Relaxed structures from a DFT study of these cases:
- an O vacancy with added Se near the interface of amorphous Al2O3 on amorphous InGaZnO4
- an O vacancy near the interface of amorphous Al2O3 on amorphous InGaZnO4

They can include metastable forms and reference structures, such as a clean host or a free molecule. Learned potentials proposed many of the starting structures, and made any amorphous part.

A periodic cell (Al52Ga20In20O158Zn20), relaxed in r2SCAN:
270
Lattice="11 0 0 0 11 0 0 0 25.6374" pbc="T T T"
O 7.571 9.469 0.219
O 0.292 9.908 0.198
Ga 8.29 3.724 0.321
In 2.562 3.944 0.511
O 5.689 7.164 0.641
Zn 3.579 0.553 0.732
Zn 6.995 0.248 0.757
Ga 5.69 5.284 1.077
O 8.954 5.316 1.055
In 3.574 7.506 1.124
O 1.392 7.715 1.138
In 9.415 9.095 1.053
O 5.846 3.228 1.164
In 10.935 6.135 1.171
O 3.836 5.376 1.322
O 9.089 2.658 1.619
O 0.394 0.957 1.733
O 3.093 2.202 1.691
Zn 10.997 2.89 1.665
O 3.314 9.864 1.687
Zn 1.439 9.646 1.825
O 0.932 4.49 2.167
O 5.807 0.314 2.383
O 8.742 10.641 2.409
O 9.632 7.531 2.516
Ga 5.776 2.148 2.583
O 6.404 5.567 2.848
Zn 8.431 5.813 2.921
Ga 10.316 0.328 3.073
O 4.306 7.722 3.11
O 0.341 9.734 3.449
Ga 2.857 2.065 3.49
Zn 8.865 2.919 3.525
In 4.234 9.917 3.57
O 1.075 6.745 3.712
O 7.149 2.161 3.822
O 4.604 2.744 3.908
Zn 5.001 4.754 3.985
Ga 1.329 4.904 3.971
Ga 10.708 7.962 3.961
In 7.358 10.953 4.138
O 9.39 4.608 4.229
O 1.576 3.037 4.304
Zn 2.897 7.143 4.332
In 6.061 7.372 4.307
O 2.914 0.475 4.429
O 10.072 1.497 4.469
O 5.994 9.438 4.523
O 3.207 5.207 4.566
O 7.96 6.965 5.006
Zn 1.48 10.113 5.01
O 2.961 8.896 5.131
O 8.774 10.088 5.442
Ga 5.822 2.513 5.479
O 6.223 4.331 5.542
Zn 0.159 2.957 5.648
O 10.71 8.187 5.754
O 6.633 0.951 5.935
O 0.87 4.939 5.919
In 8.341 5.066 5.958
O 5.028 6.88 6.113
In 2.825 4.163 6.424
In 9.743 0.569 6.486
Zn 2.866 0.967 6.569
O 4.23 2.45 6.569
In 8.703 8.305 6.61
Zn 0.351 6.598 6.74
O 0.79 10.809 6.677
In 3.941 8.412 6.947
O 1.618 2.505 7.103
O 9.796 2.66 7.051
Zn 5.7 5.469 7.347
O 4.14 10.567 7.33
O 9.464 6.368 7.364
O 1.821 7.764 7.562
In 6.39 10.927 7.691
O 7.502 4.5 7.82
O 7.007 8.907 7.76
Ga 0.824 9.349 7.817
O 4.032 4.591 8.087
O 8.454 0.494 8.195
Ga 4.463 2.763 8.489
O 10.123 9.086 8.523
O 6.122 1.936 8.594
In 8.148 2.643 8.554
In 0.32 2.97 8.694
Zn 8.653 5.59 8.999
O 4.213 8.469 9.081
O 5.967 6.234 9.209
Ga 3.858 10.407 9.208
O 1.968 9.858 9.275
O 3.378 1.376 9.418
Zn 2.344 7.747 9.537
In 6.355 8.26 9.639
O 10.853 1.216 9.729
O 9.628 3.924 9.661
O 5.637 10.537 9.92
Ga 10.064 7.987 10.039
In 9.226 0.011 10.122
O 1.714 3.694 10.086
Zn 1.501 0.444 10.176
Ga 4.795 5.303 10.244
O 0.587 6.996 10.196
O 8.405 7.135 10.197
O 4.708 3.452 10.35
Zn 6.114 1.497 10.562
O 8.062 1.746 10.643
O 3.229 6.373 10.722
Ga 3.075 2.663 10.98
In 1.379 5.373 11.257
O 9.936 9.385 11.313
In 9.381 3.111 11.664
O 2.091 1.271 11.788
O 3.295 9.29 11.842
O 5.479 6.008 11.935
Zn 7.632 6.351 11.873
Ga 4.256 7.577 11.901
O 5.889 8.576 11.954
Zn 4.982 10.362 12.135
O 5.128 1.264 12.223
O 7.915 4.489 12.208
O 3.039 3.874 12.461
O 10.866 4.556 12.478
O 10.014 1.305 12.737
Ga 9.87 8.69 13.034
Ga 0.812 1.029 13.057
O 8.245 7.724 13.188
Zn 4.285 5.235 13.345
O 0.608 7.894 13.278
Ga 2.214 8.949 13.325
O 10.277 5.488 13.471
O 3.405 7.239 13.5
Ga 5.808 2 13.715
Ga 6.662 8.498 13.743
Al 7.29 4.146 13.776
Al 2.224 3.541 13.94
O 5.553 3.827 13.874
O 1.284 10.512 13.935
O 7.67 2.39 13.998
O 6.284 10.267 14.053
O 1.068 2.353 14.281
O 1.7 5.119 14.275
Al 0.569 6.481 14.472
O 9.533 9.828 14.459
In 9.091 0.933 14.665
O 7.379 5.482 14.935
O 3.085 9.221 15.051
O 5.801 7.609 15.23
O 5.22 1.43 15.399
O 4.088 5.731 15.425
O 10.186 7.094 15.437
Al 3.535 7.504 15.374
O 2.998 3.373 15.627
Al 1.852 10.331 15.684
Al 6.108 10.908 15.68
O 1.839 6.909 15.812
Al 5.779 5.727 15.861
Al 8.627 6.395 15.892
Al 9.872 8.827 15.897
Al 2.342 5.148 16.006
O 10.28 1.921 16.146
Al 1.085 2.386 16.118
O 7.769 0.235 16.218
O 2.065 0.94 16.318
O 8.245 8.155 16.331
Al 4.513 2.76 16.409
O 0.377 9.598 16.447
O 0.536 4.113 16.54
O 5.7 4.069 16.729
O 5.496 9.712 16.797
Al 9.767 3.456 16.918
Al 6.561 8.212 16.907
O 8.858 5.005 16.989
O 8.011 2.718 17.298
O 3.933 7.644 17.289
O 6.655 6.348 17.353
Al 7.238 4.26 17.593
O 2.668 10.104 17.678
Al 7.877 1.055 17.793
O 2.545 5.155 17.792
O 4.18 1.935 17.919
Al 4.159 9.276 17.86
O 1.383 2.426 18.14
Al 2.542 0.971 18.17
Al 0.911 9.495 18.161
Al 2.72 6.821 18.311
Al 1.105 4.261 18.463
O 6.429 0.481 18.631
O 1.351 7.858 18.61
O 10.146 3.358 18.681
O 6.779 8.474 18.691
O 10.188 9 18.716
O 9.322 0.725 18.771
O 0.033 5.636 18.87
O 0.832 0.119 18.955
Al 10.85 1.724 18.973
Al 7.194 6.748 19.127
O 7.468 4.67 19.306
Al 10.675 7.335 19.317
Al 9.409 4.954 19.37
O 8.917 6.732 19.374
Al 5.064 1.462 19.462
O 4.544 9.283 19.629
Al 9.47 10.225 19.732
Al 6.364 9.913 19.804
O 3.322 0.799 19.879
O 3.459 6.686 19.922
O 1.861 4.189 20.269
O 5.939 6.329 20.314
O 5.959 2.747 20.438
O 7.961 10.165 20.543
O 0.439 1.828 20.648
Al 4.833 7.697 20.745
Al 0.974 0.092 20.842
Al 6.124 4.569 20.781
O 5.541 0.3 20.878
O 2.062 9.671 20.876
Al 2.933 5.412 21.008
O 0.092 7.371 21.041
Al 3.758 10.395 20.981
O 9.77 4.631 21.055
O 10.407 10.34 21.178
O 6.206 8.713 21.438
Al 1.352 3.01 21.493
O 4.358 4.517 21.61
Al 6.565 1.602 21.823
Al 1.659 8.092 21.795
Al 0.076 5.719 21.904
O 3.628 8.211 22.011
O 1.866 6.23 22.153
Al 7.568 9.568 22.165
O 8.228 2.293 22.258
O 7.16 4.824 22.292
Al 8.811 4.126 22.447
O 2.714 2.391 22.49
O 1.038 0.323 22.641
O 0.545 3.992 22.676
O 3.88 10.884 22.788
Al 4.136 3.345 22.928
O 6.966 0.064 23.017
O 9.033 9.03 23.031
Al 10.591 10.171 22.957
O 5.601 2.372 23.13
O 9.803 5.888 23.172
O 0.74 8.747 23.289
Al 2.499 0.817 23.356
O 5.004 6.386 23.572
Al 4.15 7.869 23.646
Al 6.561 5.73 23.709
Al 9.274 7.419 23.806
Al 5.351 10.794 23.791
Al 8.69 1.678 23.88
O 9.985 0.504 24.208
O 9.32 3.492 24.183
O 7.565 7.128 24.198
O 5.377 9.079 24.243
Al 0.096 3.948 24.346
O 4.045 3.451 24.692
O 2.849 8.049 24.79
O 2.182 0.565 25.024
Al 5.712 2.627 25.027
Al 1.055 8.357 25.03
O 6.69 4.569 25.073
O 7.503 1.933 25.194
O 0.996 5.167 25.216
Al 6.569 8.2 25.217
O 5.207 0.793 25.256
O 10.255 7.655 25.264
O 0.584 2.585 25.352
Al 0.456 0.75 25.511
